Relaxed point defects in Ga3Al5O12 (C2/m)

Each is one defect in a periodic cell, named by the atoms that it adds and removes. Nearby atoms may have rearranged, and its site needn't be the most stable one. Unless it was free, the lattice is the bulk crystal's, which may come from another functional.

One interstitial He atom (Al30Ga18HeO72), relaxed in r2SCAN with the lattice free:
121
Lattice="-9.801 0 -0.0726 4.9005 -8.543 0.0363 9.8309 -17.086 13.8593" pbc="T T T"
He 0 0 0
Ga -1.627 -8.543 0.642
Ga -1.636 -2.853 0.642
Ga 3.265 -5.69 0.678
O -3.291 -5.7 1.229
O -0.8 -10.016 1.32
O 1.617 -8.543 1.264
O -0.8 -7.07 1.32
O 1.571 -5.694 1.338
O -0.801 -4.321 1.32
O -5.702 -4.222 1.284
O -3.33 -2.849 1.302
O 1.609 -2.843 1.265
O 4.081 -9.949 1.422
O -3.293 -8.543 1.372
O 4.081 -7.137 1.422
Al 0.784 -9.997 2.23
Al -4.114 -7.142 2.226
Al 0.784 -7.089 2.23
Al -1.621 -5.695 2.22
Al 0.784 -4.302 2.23
Al -4.116 -4.241 2.194
Al -6.522 -2.848 2.184
Al 5.687 -9.944 2.298
Al 3.272 -8.543 2.288
O -0.023 -11.391 3.306
O -0.023 -5.695 3.306
O 7.245 -12.666 3.432
O -2.553 -10.131 3.375
O 2.33 -9.812 3.41
O 0.103 -8.543 3.408
O 4.875 -8.543 3.364
O 2.33 -7.274 3.41
O -2.553 -6.955 3.375
O -4.787 -5.687 3.386
O -2.556 -4.42 3.359
O 5.014 -11.399 3.459
Ga -1.706 -8.543 4.036
Ga 3.197 -11.389 4.074
Ga 3.197 -5.697 4.074
Al 1.531 -14.234 4.688
Al 6.432 -11.395 4.724
Al 1.516 -8.543 4.687
Ga 0.055 -11.392 5.217
Ga -4.847 -8.543 5.199
Ga 4.955 -14.237 5.254
O 0.989 -15.615 5.731
O 0.988 -12.858 5.729
O -3.911 -10.014 5.695
O 0.981 -9.921 5.731
O 0.981 -7.165 5.731
O 3.154 -14.235 5.789
O 5.889 -12.771 5.765
O -1.746 -11.394 5.753
O -1.736 -8.543 5.839
O 3.149 -8.543 5.791
O 8.061 -14.24 5.913
O 3.161 -11.389 5.876
Al 2.469 -15.662 6.911
Al 7.362 -15.662 6.948
Al 2.465 -12.815 6.912
Al 7.366 -12.815 6.948
Al -2.431 -9.967 6.875
Al 2.461 -9.967 6.912
O 1.769 -14.24 7.947
O -3.131 -11.389 7.91
O 1.781 -17.086 8.032
O 6.666 -17.086 7.985
O 1.776 -11.394 8.034
O 3.95 -18.464 8.092
O 3.95 -15.708 8.092
O 8.842 -15.615 8.128
O 6.677 -14.235 8.071
O -0.959 -12.858 8.058
O 3.942 -12.771 8.094
O 3.941 -10.014 8.092
Ga 9.777 -17.086 8.624
Ga 4.875 -14.237 8.606
Ga -0.025 -11.392 8.57
Al 3.415 -17.086 9.136
Al -1.501 -14.234 9.099
Al 3.399 -11.395 9.135
Ga 1.733 -19.932 9.75
Ga 1.733 -14.24 9.75
Ga 6.637 -17.086 9.787
O 9.717 -19.942 10.437
O 7.484 -18.674 10.448
O 2.6 -18.355 10.413
O 4.827 -17.086 10.415
O 2.6 -15.817 10.413
O 7.484 -15.498 10.448
O -0.084 -14.23 10.364
O -2.315 -12.963 10.392
O 7.486 -21.209 10.464
O 4.954 -19.934 10.518
O 0.055 -17.086 10.459
O 4.954 -14.238 10.518
Al 1.659 -17.086 11.535
Al -0.756 -15.685 11.525
Al 11.452 -22.781 11.639
Al 9.047 -21.388 11.629
Al 4.146 -21.327 11.593
Al 6.551 -19.934 11.603
Al 4.147 -18.54 11.593
Al 9.045 -18.487 11.597
Al 4.147 -15.632 11.593
O 0.849 -18.492 12.401
O 0.849 -15.68 12.401
O 8.26 -22.78 12.522
O 10.632 -21.407 12.539
O 5.732 -21.308 12.503
O 3.36 -19.935 12.485
O 5.731 -18.559 12.503
O 8.224 -17.086 12.451
O 5.731 -15.613 12.503
O 3.321 -22.786 12.558
O 8.222 -19.929 12.595
O 3.313 -17.086 12.559
Ga 6.566 -22.776 13.181
Ga 11.467 -19.939 13.218
Ga 6.557 -17.086 13.181
